Relaxed structures: I4/mcm Zr2Si(211) on P63/mmc Ru(10-10)

2 cells of Zr2Si(211) on 8 of Ru(10-10), with [1-1-1] along [1-210]; the film is strained by +2.6% and +0.1% in the plane and −0.4% along its normal. The learned potential PET-MAD placed the film on the substrate, for up to three pairs of terminations. DFT then relaxed up to 6 Å on each side of the interface, with the rest of the substrate held and the rest of the film rigid, and the same atoms of each slab alone.

The interface (80 Ru, 20 Si and 40 Zr atoms), relaxed in r2SCAN+rVV10:
140
Lattice="-5.3983 0 0 -2.6992 -17.0677 0 0 0 36" pbc="T T F"
Ru -5.397 -13.872 6.578
Ru -2.698 -13.872 6.578
Ru -5.397 -9.605 6.578
Ru -2.698 -9.605 6.578
Ru -5.397 -5.338 6.578
Ru -2.698 -5.338 6.578
Ru -5.397 -1.071 6.578
Ru -2.698 -1.071 6.578
Ru -6.746 -16.005 7.24
Ru -4.047 -16.005 7.24
Ru -6.746 -11.738 7.24
Ru -4.047 -11.738 7.24
Ru -4.047 -7.471 7.24
Ru -1.348 -7.471 7.24
Ru -4.047 -3.204 7.24
Ru -1.348 -3.204 7.24
Ru -6.749 -13.869 8.763
Ru -4.05 -13.869 8.763
Ru -6.749 -9.602 8.763
Ru -4.05 -9.602 8.763
Ru -4.05 -5.335 8.763
Ru -1.35 -5.335 8.763
Ru -4.05 -1.068 8.763
Ru -1.35 -1.068 8.763
Ru -5.399 -16.003 9.533
Ru -2.699 -16.003 9.533
Ru -5.399 -11.736 9.533
Ru -2.699 -11.736 9.533
Ru -5.399 -7.469 9.533
Ru -2.699 -7.469 9.533
Ru -5.399 -3.202 9.533
Ru -2.699 -3.202 9.533
Ru -5.399 -13.868 11.117
Ru -2.7 -13.868 11.117
Ru -5.399 -9.601 11.117
Ru -2.7 -9.601 11.117
Ru -5.399 -5.334 11.117
Ru -2.7 -5.334 11.117
Ru -5.399 -1.067 11.117
Ru -2.7 -1.067 11.117
Ru -6.752 -16.001 11.886
Ru -4.051 -15.992 11.877
Ru -6.748 -11.73 11.897
Ru -4.051 -11.733 11.898
Ru -4.05 -7.472 11.877
Ru -1.35 -7.468 11.912
Ru -4.052 -3.204 11.886
Ru -1.354 -3.215 11.879
Ru -4.059 -1.067 13.444
Ru -1.352 -1.066 13.412
Ru -6.778 -13.861 13.459
Ru -4.036 -13.863 13.47
Ru -6.761 -9.613 13.48
Ru -4.037 -9.611 13.473
Ru -4.047 -5.337 13.462
Ru -1.342 -5.343 13.503
Ru -5.409 -16.01 14.149
Ru -2.708 -15.991 14.21
Ru -5.418 -11.738 14.194
Ru -5.365 -7.474 14.207
Ru -2.709 -7.476 14.222
Ru -5.431 -3.207 14.204
Ru -2.678 -3.201 14.186
Ru -2.696 -11.747 14.286
Ru -5.432 -13.932 15.657
Ru -5.467 -1.048 15.662
Ru -2.669 -1.036 15.685
Ru -5.382 -9.633 15.796
Ru -2.703 -9.628 15.807
Ru -5.371 -5.291 15.81
Ru -2.728 -5.28 15.79
Ru -2.689 -13.909 15.881
Ru -1.309 -7.506 16.405
Ru -4.052 -3.035 16.397
Ru -6.764 -16.067 16.565
Ru -4.081 -16.03 16.587
Ru -6.709 -11.757 16.64
Ru -4.117 -11.845 16.559
Ru -3.998 -7.419 16.635
Ru -1.392 -3.224 16.768
Si -4.105 -9.734 17.905
Si -5.455 -1.423 17.995
Zr -5.479 -14.269 18.22
Zr -1.51 -5.816 18.264
Zr -2.769 -0.861 18.443
Zr -1.47 -9.267 18.482
Zr -4.221 -3.949 18.628
Zr -2.79 -12.336 18.714
Zr -2.817 -15.808 18.948
Si -5.473 -11.634 19.001
Zr -4.28 -7.199 19.128
Si -1.48 -3.231 19.277
Si -6.926 -13.881 20.6
Si -2.836 -5.284 20.619
Zr -4.094 -9.84 20.721
Zr -5.451 -1.335 20.761
Zr -5.503 -16.251 21.092
Zr -1.475 -7.698 21.13
Zr -4.212 -13.297 21.217
Zr -5.531 -4.779 21.273
Zr -6.916 -11.12 21.541
Zr -2.886 -2.573 21.573
Si -2.806 -15.738 21.807
Si -4.168 -7.221 21.871
Si -5.521 -9.171 23.094
Si -1.472 -0.637 23.094
Zr -6.802 -13.79 23.333
Zr -2.753 -5.257 23.333
Zr -4.153 -11.599 23.661
Zr -5.503 -3.066 23.661
Zr -2.814 -8.692 23.815
Zr -4.164 -0.158 23.815
Zr -4.213 -15.038 24.142
Zr -5.562 -6.504 24.142
Si -6.846 -11.123 24.38
Si -2.797 -2.589 24.38
Si -2.804 -13.075 25.659
Si -4.154 -4.541 25.659
Zr -5.451 -9.15 25.939
Zr -1.402 -0.616 25.939
Zr -6.821 -15.505 26.278
Zr -2.772 -6.972 26.278
Zr -5.501 -12.589 26.399
Zr -1.452 -4.055 26.399
Zr -2.872 -10.387 26.686
Zr -4.221 -1.853 26.686
Si -4.111 -14.993 26.927
Si -5.46 -6.459 26.927
Si -5.524 -17.025 28.329
Si -1.475 -8.491 28.329
Zr -2.716 -13.028 28.442
Zr -4.066 -4.494 28.442
Zr -5.474 -10.837 28.796
Zr -1.426 -2.303 28.796
Zr -2.797 -16.462 28.872
Zr -4.147 -7.928 28.872
Zr -5.523 -14.328 29.133
Zr -1.474 -5.794 29.133
Si -2.812 -10.361 29.443
Si -4.161 -1.827 29.443

The strained slab of I4/mcm Zr2Si(211) alone (20 Si and 40 Zr atoms), relaxed in r2SCAN+rVV10:
60
Lattice="-5.3983 0 0 -2.6992 -17.0677 0 0 0 25.6" pbc="T T F"
Si -4.151 -9.905 7.091
Si -5.5 -1.371 7.091
Zr -5.558 -14.565 7.418
Zr -1.51 -6.031 7.418
Zr -2.869 -12.423 7.632
Zr -4.219 -3.889 7.632
Zr -1.528 -9.478 7.744
Zr -2.878 -0.944 7.744
Zr -2.939 -15.804 8.099
Zr -4.288 -7.27 8.098
Si -5.54 -11.826 8.223
Si -1.491 -3.292 8.223
Si -6.955 -13.847 9.622
Si -2.906 -5.314 9.622
Zr -4.161 -9.934 9.856
Zr -5.511 -1.4 9.856
Zr -5.567 -16.268 10.146
Zr -1.518 -7.734 10.146
Zr -4.248 -13.36 10.272
Zr -5.598 -4.825 10.272
Zr -6.991 -11.164 10.598
Zr -2.942 -2.63 10.598
Si -2.866 -15.782 10.883
Si -4.215 -7.249 10.883
Si -5.586 -9.207 12.155
Si -1.537 -0.673 12.155
Zr -6.867 -13.826 12.393
Zr -2.818 -5.292 12.393
Zr -4.218 -11.635 12.722
Zr -5.567 -3.101 12.722
Zr -2.879 -8.728 12.876
Zr -4.228 -0.194 12.876
Zr -4.277 -15.074 13.202
Zr -5.627 -6.54 13.202
Si -6.911 -11.158 13.441
Si -2.862 -2.624 13.441
Si -2.869 -13.111 14.72
Si -4.219 -4.577 14.72
Zr -5.516 -9.185 14.999
Zr -1.467 -0.652 14.999
Zr -6.885 -15.541 15.339
Zr -2.837 -7.007 15.339
Zr -5.566 -12.625 15.46
Zr -1.517 -4.091 15.46
Zr -2.936 -10.422 15.746
Zr -4.286 -1.888 15.746
Si -4.175 -15.029 15.987
Si -5.525 -6.495 15.987
Si -5.588 -17.061 17.39
Si -1.54 -8.527 17.39
Zr -2.781 -13.064 17.503
Zr -4.131 -4.53 17.503
Zr -2.862 -16.498 17.932
Zr -5.539 -10.873 17.857
Zr -4.212 -7.964 17.932
Zr -1.49 -2.339 17.857
Zr -5.588 -14.363 18.193
Zr -1.539 -5.829 18.193
Si -2.876 -10.396 18.503
Si -4.226 -1.862 18.503
